Relaxed structures from a DFT study of the aqueous equilibrium [ZrCl5(H2O)]⁻ + Cl⁻ ⇌ [ZrCl6]²⁻ + H2O

They can include metastable forms and fragments. Learned potentials proposed many of the starting structures.

A dissolved species (6 Cl and 1 Zr atoms, charge -2, singlet), relaxed in B3LYP-D4 in a continuum of water:
7
pbc="F F F"
Zr 0 0 0
Cl 1.396 1.38 1.551
Cl -1.396 -1.38 -1.552
Cl -0.837 -1.337 1.941
Cl 1.9 -1.602 -0.284
Cl -1.901 1.601 0.284
Cl 0.837 1.338 -1.941

A dissolved species with 12 outer waters (6 Cl, 24 H, 12 O and 1 Zr atoms, charge -2, singlet), relaxed in B3LYP-D4 in a continuum of water:
43
pbc="F F F"
Zr -1.906 1.323 -0.959
Cl -1.02 1.547 1.427
Cl -2.662 1.078 -3.302
Cl -3.798 -0.061 -0.105
Cl -0.527 -0.736 -1.213
Cl -3.259 3.358 -0.646
Cl 0.031 2.718 -1.713
O -0.329 -3.341 0.845
H -0.261 -2.683 0.13
H 0.244 -2.971 1.565
O 1.956 -0.017 1.248
H 1.048 0.33 1.17
H 2.431 0.671 1.779
O 1.092 -2.131 2.867
H 1.501 -1.408 2.339
H 0.292 -1.711 3.261
O 0.272 0.351 -4.8
H -0.5 0.469 -4.22
H 0.96 -0.094 -4.246
O 3.209 2.045 2.528
H 2.591 2.739 2.192
H 3.108 2.063 3.492
O -2.72 -2.474 1.853
H -1.893 -2.85 1.453
H -3.019 -1.794 1.22
O 2.314 -0.848 -3.385
H 1.975 -1.681 -3.024
H 2.472 -0.275 -2.591
O 1.358 3.794 1.458
H 0.585 3.202 1.381
H 1.589 4.006 0.54
O -1.317 -0.943 3.699
H -1.244 -0.101 3.218
H -1.888 -1.493 3.111
O -4.66 -4.399 2.275
H -4.82 -4.395 3.23
H -3.967 -3.71 2.136
O 2.706 0.875 -1.295
H 2.509 0.473 -0.417
H 1.943 1.464 -1.447
O 1.242 2.852 -5.442
H 1.468 2.807 -6.383
H 0.895 1.953 -5.226

A dissolved species with 12 outer waters (6 Cl, 24 H, 12 O and 1 Zr atoms, charge -2, singlet), relaxed in B3LYP-D4 in a continuum of water:
43
pbc="F F F"
Zr -3.159 1.921 -0.661
Cl -1.293 3.07 0.571
Cl -4.922 0.712 -1.89
Cl -3.472 0.418 1.312
Cl -1.447 0.283 -1.588
Cl -4.779 3.535 0.251
Cl -2.73 3.403 -2.631
O 0.651 -4.953 2.289
H 0.18 -4.083 2.252
H 1.215 -4.902 3.075
O 1.281 -1.447 -0.017
H 1.235 -0.55 0.407
H 0.796 -1.352 -0.851
O -0.343 -4.338 -1.787
H -1.005 -3.776 -1.326
H 0.449 -4.321 -1.206
O 1.055 0.954 1.239
H 1.826 1.503 0.959
H 0.288 1.454 0.896
O -0.543 -2.565 1.757
H 0.136 -2.226 1.126
H -0.694 -1.798 2.359
O 1.945 -4.219 -0.095
H 1.576 -4.553 0.753
H 1.899 -3.246 -0.006
O 0.54 3.947 -2.759
H 0.917 3.039 -2.649
H -0.423 3.82 -2.676
O 2.914 2.552 0.033
H 3.863 2.681 0.174
H 2.515 3.457 -0.063
O -2.246 -2.736 -0.422
H -1.755 -2.684 0.431
H -2.16 -1.838 -0.791
O 1.559 4.881 -0.391
H 0.818 4.841 0.234
H 1.156 4.618 -1.259
O -0.791 -0.156 3.128
H -0.038 0.259 2.661
H -1.574 0.167 2.644
O 1.617 1.459 -2.208
H 2.132 1.728 -1.416
H 0.81 1.042 -1.856
